Relaxed crystal structures

Mg2RuH4 (Cmcm), relaxed in PBE:
{"group": "Cmcm", "cell": {"a": 7.009, "b": 8.436, "c": 4.814}, "sites": [["Mg", "8g", 0.2099, 0.1417, 0.25], ["Ru", "4c", 0, 0.8681, 0.25], ["H", "8f", 0, 0.2783, 0.5162], ["H", "8g", 0.241, 0.8885, 0.25]]}

Mg2CoH7 (Fm-3m), relaxed in PBE:
{"group": "Fm-3m", "cell": {"a": 6.433}, "sites": [["Mg", "8c", 0.25, 0.25, 0.25], ["Co", "4a", 0, 0, 0], ["H", "24e", 0.2433, 0, 0], ["H", "4b", 0.5, 0.5, 0.5]]}

MgZr2H6 (R-3m), relaxed in PBE:
{"group": "R-3m", "cell": {"a": 3.356, "c": 25.044}, "sites": [["Mg", "3a", 0, 0, 0], ["Zr", "6c", 0, 0, 0.2253], ["H", "6c", 0, 0, 0.1392], ["H", "6c", 0, 0, 0.3048], ["H", "6c", 0, 0, 0.4147]]}

MgV2H6 (R-3m), relaxed in PBE:
{"group": "R-3m", "cell": {"a": 3.091, "c": 21.845}, "sites": [["Mg", "3a", 0, 0, 0], ["V", "6c", 0, 0, 0.2183], ["H", "6c", 0, 0, 0.1367], ["H", "6c", 0, 0, 0.2989], ["H", "6c", 0, 0, 0.423]]}

MgV2H7 (R-3m), relaxed in PBE:
{"group": "R-3m", "cell": {"a": 3.123, "c": 21.674}, "sites": [["Mg", "3a", 0, 0, 0], ["V", "6c", 0, 0, 0.2179], ["H", "6c", 0, 0, 0.1305], ["H", "6c", 0, 0, 0.2993], ["H", "6c", 0, 0, 0.4173], ["H", "3b", 0, 0, 0.5]]}

MgTi2H7 (R-3m), relaxed in PBE:
{"group": "R-3m", "cell": {"a": 3.18, "c": 23.164}, "sites": [["Mg", "3a", 0, 0, 0], ["Ti", "6c", 0, 0, 0.221], ["H", "6c", 0, 0, 0.1336], ["H", "6c", 0, 0, 0.3012], ["H", "6c", 0, 0, 0.4148], ["H", "3b", 0, 0, 0.5]]}

MgHfH6 (Pm-3), relaxed in PBE:
{"group": "Pm-3", "cell": {"a": 3.791}, "sites": [["Hf", "1a", 0, 0, 0], ["Mg", "1b", 0.5, 0.5, 0.5], ["H", "6f", 0.2359, 0, 0.5]]}

MgNi2H3 (I4/mmm), relaxed in PBE:
{"group": "I4/mmm", "cell": {"a": 3.301, "c": 8.793}, "sites": [["Mg", "2a", 0, 0, 0], ["Ni", "4e", 0, 0, 0.3154], ["H", "2b", 0, 0, 0.5], ["H", "4d", 0, 0.5, 0.25]]}

Mg2V4H13 (P2/m), relaxed in PBE:
{"group": "P2/m", "cell": {"a": 5.387, "b": 3.107, "c": 7.472, "beta": 103.87}, "sites": [["Mg", "1a", 0, 0, 0], ["Mg", "1e", 0.5, 0.5, 0], ["V", "2m", 0.223, 0, 0.6553], ["V", "2n", 0.7134, 0.5, 0.6529], ["H", "2m", 0.1259, 0, 0.4061], ["H", "2n", 0.6458, 0.5, 0.402], ["H", "2m", 0.2971, 0, 0.8983], ["H", "2n", 0.8014, 0.5, 0.8965], ["H", "2m", 0.4169, 0, 0.2517], ["H", "2n", 0.9253, 0.5, 0.2708], ["H", "1g", 0.5, 0, 0.5]]}

MgH2 (Pnma), relaxed in PBE:
{"group": "Pnma", "cell": {"a": 5.298, "b": 3.124, "c": 6.023}, "sites": [["Mg", "4c", 0.2488, 0.25, 0.1022], ["H", "4c", 0.3614, 0.25, 0.4242], ["H", "4c", 0.9798, 0.25, 0.6651]]}
